Relaxed structures from a DFT study of these cases, among others:
- the reaction La* + 3 F* + 2 SiCl4(g) → La vacancy + LaFCl2(g) + 2 SiFCl3(g) at a top La atom (originally bonded to 9 F) on LaF3(0001)
- the reaction LaCl* + F* + SiCl4(g) → LaCl2* + SiFCl3(g) at a top La atom (originally bonded to 9 F) on LaF3(0001)
- a top La atom (originally bonded to 9 F) carrying 2 Cl (the surface has 2 F fewer) on LaF3(0001)
- a top La atom (originally bonded to 9 F) carrying 1 Cl (the surface has 1 F fewer) on LaF3(0001)
- the etch reaction LaF3(s) + 2 HCl(g) → LaFCl2(g) + 2 HF(g) of bulk LaF3 (P-3c1)
- the reaction LaCl* + F* + HCl(g) → LaCl2* + HF(g) at a top La atom (originally bonded to 9 F) on LaF3(0001)
- the reaction LaCl2* + F* → La vacancy + LaFCl2(g) at a top La atom (originally bonded to 9 F) on LaF3(0001)
- the reaction La* + 3 F* → La vacancy + LaF3(g) at a top La atom (originally bonded to 9 F) on LaF3(0001)

They can include metastable forms and reference structures, such as a clean host or a free molecule. Learned potentials proposed many of the starting structures, and made any amorphous part.

A slab (2 Cl, 79 F and 27 La atoms), relaxed in r2SCAN+rVV10 with the first 24 atoms held:
108
Lattice="12.3864 0 0 6.1932 10.727 0 0 0 30" pbc="T T F"
F 9.851 0.834 6.003
F 6.738 0.966 6.004
F 1.99 1.778 6.003
F 3.66 4.408 6.004
F 12.938 4.535 6
F 8.18 5.353 6.004
F 9.845 7.982 6
F 6.738 8.114 6.003
F 14.376 8.937 6
F 10.323 3.577 6.57
F 16.513 7.152 6.57
F 10.322 10.725 6.57
F 0 0 7.025
F 6.193 3.575 7.03
F 12.386 7.151 7.018
La 8.314 2.275 7.205
La 4.007 2.389 7.205
La 12.455 2.486 7.204
La 14.505 5.848 7.205
La 10.198 5.968 7.205
La 6.259 6.062 7.205
La 8.312 9.424 7.204
La 16.392 9.543 7.204
La 12.455 9.638 7.205
F 14.444 3.571 8.009
F 8.256 7.16 8.014
F 14.458 10.723 8.01
F 2.277 0.899 8.405
F 5.842 1.167 8.425
F 10.468 1.516 8.411
F 8.457 4.475 8.4
F 12.024 4.72 8.411
F 4.279 5.082 8.417
F 14.665 8.055 8.409
F 5.834 8.311 8.408
F 10.464 8.681 8.418
F 8.135 2.122 9.613
F 12.656 2.337 9.614
F 3.954 2.622 9.612
F 14.305 5.7 9.59
F 6.477 5.98 9.603
F 10.172 6.208 9.583
F 8.084 9.34 9.625
F 12.685 9.55 9.601
F 16.41 9.784 9.633
F 4.153 0.009 10.387
F 10.307 3.585 10.373
F 4.118 7.127 10.357
La 2.115 1.192 10.835
La 10.286 1.237 10.844
F 6.187 3.58 10.783
La 12.379 4.729 10.83
La 4.078 4.772 10.848
La 8.288 4.797 10.812
F 12.388 7.156 10.823
La 6.164 8.287 10.834
La 10.289 8.369 10.841
La 14.489 8.355 10.826
La 6.21 1.154 10.867
F 18.571 10.72 11.023
F 8.249 7.182 11.237
F 14.426 3.558 11.286
F 14.476 10.712 11.308
F 10.449 5.744 12.019
F 14.597 6.173 12.028
F 4.259 2.157 12.086
F 12.065 2.495 12.068
F 8.365 2.613 12.08
F 5.882 5.977 12.078
F 16.582 9.149 12.106
F 12.114 9.549 12.053
F 8.537 9.776 12.099
F 8.175 5.279 13.153
F 10.246 0.876 13.262
F 6.579 1.047 13.29
F 1.851 1.445 13.26
F 3.768 4.5 13.276
F 12.601 4.871 13.28
F 10.256 8.086 13.297
F 6.557 8.367 13.264
F 14.227 8.452 13.275
F 10.213 3.562 13.676
F 4.196 0.098 13.794
F 4.185 7.036 13.808
F 6.18 3.6 14.165
La 10.269 5.833 14.432
La 14.494 6.008 14.434
La 8.289 2.326 14.511
La 3.977 2.412 14.497
La 12.201 2.438 14.463
La 6.304 6.048 14.485
La 16.536 9.344 14.495
La 8.415 9.629 14.5
La 12.329 9.565 14.455
F 12.352 7.133 14.827
F 6.189 10.714 14.787
F 14.269 3.595 14.985
F 14.523 10.599 14.956
F 8.347 7.235 15.08
F 8.421 4.52 15.535
F 2.513 0.92 15.699
F 10.295 1.78 15.705
F 11.681 4.449 15.695
F 14.959 7.955 15.694
F 5.741 8.07 15.698
F 10.405 9.038 15.713
Cl 5.989 1.259 16.272
Cl 4.274 4.937 16.262

A slab (2 Cl, 79 F and 27 La atoms), relaxed in r2SCAN+rVV10 with the first 24 atoms held:
108
Lattice="12.3864 0 0 6.1932 10.727 0 0 0 30" pbc="T T F"
F 9.851 0.834 6.003
F 6.738 0.966 6.004
F 1.99 1.778 6.003
F 3.66 4.408 6.004
F 12.938 4.535 6
F 8.18 5.353 6.004
F 9.845 7.982 6
F 6.738 8.114 6.003
F 14.376 8.937 6
F 10.323 3.577 6.57
F 16.513 7.152 6.57
F 10.322 10.725 6.57
F 0 0 7.025
F 6.193 3.575 7.03
F 12.386 7.151 7.018
La 8.314 2.275 7.205
La 4.007 2.389 7.205
La 12.455 2.486 7.204
La 14.505 5.848 7.205
La 10.198 5.968 7.205
La 6.259 6.062 7.205
La 8.312 9.424 7.204
La 16.392 9.543 7.204
La 12.455 9.638 7.205
F 14.444 3.572 8.012
F 8.255 7.159 8.017
F 14.458 10.723 8.014
F 2.28 0.901 8.405
F 5.842 1.163 8.425
F 10.466 1.516 8.41
F 8.46 4.477 8.4
F 12.026 4.717 8.41
F 4.275 5.084 8.416
F 14.667 8.058 8.407
F 5.834 8.308 8.407
F 10.461 8.682 8.416
F 8.127 2.13 9.612
F 12.653 2.329 9.614
F 3.964 2.625 9.611
F 14.297 5.71 9.59
F 6.473 5.969 9.604
F 10.184 6.209 9.583
F 8.079 9.345 9.625
F 12.681 9.538 9.601
F 16.419 9.786 9.634
F 4.118 7.129 10.346
F 4.153 0.009 10.377
F 10.309 3.584 10.363
La 2.117 1.192 10.835
La 10.288 1.238 10.844
F 6.187 3.579 10.808
La 12.375 4.73 10.828
La 4.08 4.777 10.847
La 8.29 4.793 10.811
La 6.163 8.288 10.834
La 10.29 8.372 10.838
La 14.491 8.353 10.824
La 6.206 1.154 10.866
F 12.388 7.156 10.852
F 18.572 10.72 11.038
F 8.25 7.182 11.227
F 14.426 3.56 11.277
F 14.475 10.712 11.299
F 10.441 5.732 12.017
F 14.61 6.175 12.029
F 4.25 2.148 12.085
F 12.061 2.504 12.069
F 8.377 2.611 12.08
F 5.876 5.988 12.079
F 16.578 9.141 12.108
F 12.108 9.563 12.054
F 8.546 9.776 12.099
F 8.171 5.28 13.149
F 10.251 0.874 13.262
F 6.583 1.051 13.288
F 1.845 1.441 13.259
F 3.767 4.496 13.276
F 12.6 4.882 13.278
F 10.26 8.082 13.292
F 6.558 8.372 13.263
F 14.222 8.452 13.273
F 10.212 3.562 13.683
F 4.196 0.099 13.8
F 4.186 7.035 13.817
F 6.179 3.6 14.162
La 10.271 5.834 14.43
La 14.493 6.009 14.433
La 8.288 2.327 14.51
La 3.975 2.413 14.498
La 12.199 2.435 14.465
La 6.308 6.048 14.489
La 16.536 9.344 14.497
La 8.414 9.631 14.499
La 12.329 9.567 14.455
F 12.352 7.136 14.83
F 6.188 10.714 14.796
F 14.267 3.596 14.982
F 14.523 10.6 14.952
F 8.348 7.237 15.075
F 8.415 4.527 15.532
F 2.508 0.925 15.698
F 10.292 1.78 15.706
F 11.681 4.45 15.694
F 14.957 7.96 15.693
F 5.746 8.071 15.7
F 10.402 9.037 15.712
Cl 5.989 1.26 16.273
Cl 4.273 4.935 16.264

A slab (2 Cl, 79 F and 27 La atoms), relaxed in r2SCAN+rVV10 with the first 24 atoms held:
108
Lattice="12.3864 0 0 6.1932 10.727 0 0 0 30" pbc="T T F"
F 9.851 0.834 6.003
F 6.738 0.966 6.004
F 1.99 1.778 6.003
F 3.66 4.408 6.004
F 12.938 4.535 6
F 8.18 5.353 6.004
F 9.845 7.982 6
F 6.738 8.114 6.003
F 14.376 8.937 6
F 10.323 3.577 6.57
F 16.513 7.152 6.57
F 10.322 10.725 6.57
F 0 0 7.025
F 6.193 3.575 7.03
F 12.386 7.151 7.018
La 8.314 2.275 7.205
La 4.007 2.389 7.205
La 12.455 2.486 7.204
La 14.505 5.848 7.205
La 10.198 5.968 7.205
La 6.259 6.062 7.205
La 8.312 9.424 7.204
La 16.392 9.543 7.204
La 12.455 9.638 7.205
F 8.26 0 8.032
F 14.449 3.576 8.038
F 8.256 7.152 8.039
F 2.299 0.928 8.416
F 5.844 1.121 8.407
F 10.438 1.522 8.409
F 8.498 4.488 8.405
F 12.041 4.699 8.39
F 4.241 5.103 8.409
F 14.677 8.082 8.404
F 5.835 8.28 8.399
F 10.445 8.689 8.407
F 8.063 2.19 9.614
F 12.629 2.284 9.608
F 4.097 2.648 9.609
F 14.243 5.802 9.605
F 6.447 5.861 9.585
F 10.287 6.225 9.58
F 8.042 9.372 9.593
F 12.646 9.474 9.627
F 16.457 9.795 9.632
F 4.115 0.011 10.342
F 10.327 3.575 10.33
F 4.133 7.14 10.309
La 6.162 1.156 10.841
La 10.309 1.239 10.847
La 12.359 4.743 10.808
La 4.126 4.797 10.845
La 8.296 4.769 10.825
La 6.169 8.31 10.817
La 14.502 8.326 10.838
La 10.308 8.38 10.833
La 2.092 1.192 10.863
F 12.392 7.172 11.032
F 6.208 3.569 11.068
F 18.565 10.717 11.095
F 14.453 3.588 11.184
F 8.256 7.158 11.177
F 14.455 10.719 11.269
F 10.281 5.68 12.01
F 5.953 6.133 12.022
F 8.538 9.661 12.046
F 4.107 2.099 12.086
F 12.17 2.547 12.081
F 8.553 2.574 12.07
F 14.774 6.105 12.082
F 16.523 9.127 12.106
F 12.046 9.724 12.099
F 12.513 5.265 13.137
F 10.322 0.863 13.26
F 1.702 1.115 13.279
F 6.447 1.39 13.265
F 4.44 4.487 13.265
F 8.056 4.942 13.265
F 10.319 8.067 13.28
F 6.473 8.409 13.253
F 14.11 8.434 13.269
F 10.425 3.559 13.698
F 4.065 0.1 13.816
F 4.076 7.048 13.834
F 14.461 3.611 14.255
La 10.363 5.834 14.424
La 6.156 6.025 14.427
La 8.325 9.554 14.445
La 12.358 2.34 14.513
La 4.267 2.412 14.501
La 8.448 2.422 14.471
La 14.349 6.055 14.489
La 16.475 9.354 14.5
La 12.239 9.652 14.506
F 6.372 3.597 14.916
F 8.292 7.135 14.896
F 18.509 10.607 14.869
F 14.453 10.718 14.88
F 12.297 7.246 15.025
F 12.196 4.545 15.536
F 5.74 0.95 15.707
F 10.37 1.763 15.708
F 8.943 4.438 15.686
F 5.692 7.995 15.678
F 14.887 8.064 15.71
F 10.261 9.031 15.705
Cl 2.255 1.224 16.277
Cl 4.022 4.953 16.267

A slab (2 Cl, 79 F and 27 La atoms), relaxed in r2SCAN+rVV10 with the first 24 atoms held:
108
Lattice="12.3864 0 0 6.1932 10.727 0 0 0 30" pbc="T T F"
F 9.851 0.834 6.003
F 6.738 0.966 6.004
F 1.99 1.778 6.003
F 3.66 4.408 6.004
F 12.938 4.535 6
F 8.18 5.353 6.004
F 9.845 7.982 6
F 6.738 8.114 6.003
F 14.376 8.937 6
F 10.323 3.577 6.57
F 16.513 7.152 6.57
F 10.322 10.725 6.57
F 0 0 7.025
F 6.193 3.575 7.03
F 12.386 7.151 7.018
La 8.314 2.275 7.205
La 4.007 2.389 7.205
La 12.455 2.486 7.204
La 14.505 5.848 7.205
La 10.198 5.968 7.205
La 6.259 6.062 7.205
La 8.312 9.424 7.204
La 16.392 9.543 7.204
La 12.455 9.638 7.205
F 14.448 3.574 8.004
F 8.259 7.156 8.01
F 14.453 10.721 8.006
F 2.26 0.894 8.42
F 5.844 1.17 8.427
F 10.48 1.511 8.407
F 8.461 4.469 8.412
F 12.024 4.724 8.419
F 4.281 5.084 8.391
F 14.655 8.054 8.413
F 5.842 8.324 8.4
F 10.474 8.674 8.413
F 8.168 2.103 9.613
F 12.655 2.378 9.623
F 3.931 2.609 9.608
F 14.314 5.704 9.591
F 6.471 5.998 9.591
F 10.181 6.195 9.596
F 8.128 9.306 9.633
F 12.669 9.549 9.62
F 16.38 9.771 9.62
F 4.144 0.019 10.403
F 10.31 3.573 10.438
F 4.127 7.14 10.37
F 6.185 3.569 10.65
La 10.295 1.215 10.837
La 12.382 4.725 10.849
La 4.088 4.775 10.791
La 8.276 4.791 10.831
F 12.39 7.162 10.82
La 6.187 8.283 10.815
La 10.288 8.373 10.831
La 14.495 8.362 10.83
La 2.107 1.216 10.862
La 6.218 1.159 10.861
F 6.204 10.709 10.874
F 8.274 7.166 11.209
F 14.436 3.578 11.262
F 14.454 10.703 11.282
F 5.915 5.881 12.05
F 14.579 6.215 12.032
F 4.329 2.154 12.096
F 12.105 2.383 12.103
F 8.277 2.645 12.09
F 10.483 5.729 12.056
F 16.657 9.216 12.094
F 12.058 9.55 12.1
F 8.516 9.841 12.142
F 9.968 0.847 13.191
F 3.773 4.508 13.16
F 8.197 5.271 13.192
F 6.728 8.16 13.174
F 6.551 1.023 13.326
F 1.995 1.67 13.311
F 12.664 4.799 13.312
F 10.179 8.074 13.312
F 14.272 8.537 13.308
F 10.272 3.497 13.707
F 4.238 7.144 13.725
F 4.088 0.137 13.997
F 6.213 3.599 14.167
F 6.207 10.693 14.233
La 14.602 6.047 14.424
La 8.332 2.273 14.507
La 4.037 2.521 14.483
La 12.338 2.456 14.522
La 10.294 5.781 14.459
La 6.253 6.038 14.458
La 8.346 9.448 14.519
La 16.494 9.458 14.488
La 12.265 9.574 14.483
F 12.397 7.128 14.774
F 14.398 3.743 15.091
F 14.438 10.571 15.084
F 8.351 7.114 15.174
F 4.338 5.089 15.548
F 10.428 1.495 15.602
F 8.527 4.394 15.572
F 5.896 8.263 15.575
F 15.11 7.913 15.743
F 10.387 8.928 15.739
F 11.688 4.415 15.753
Cl 2.056 1.002 16.311
Cl 5.955 1.336 16.309

A molecule (2 Cl, 1 F and 1 La atoms), relaxed in r2SCAN+rVV10:
4
pbc="F F F"
La -0.098 0.106 0.388
F 1.858 -0.048 1.043
Cl -1.213 -2.16 -0.22
Cl -0.546 2.102 -1.212
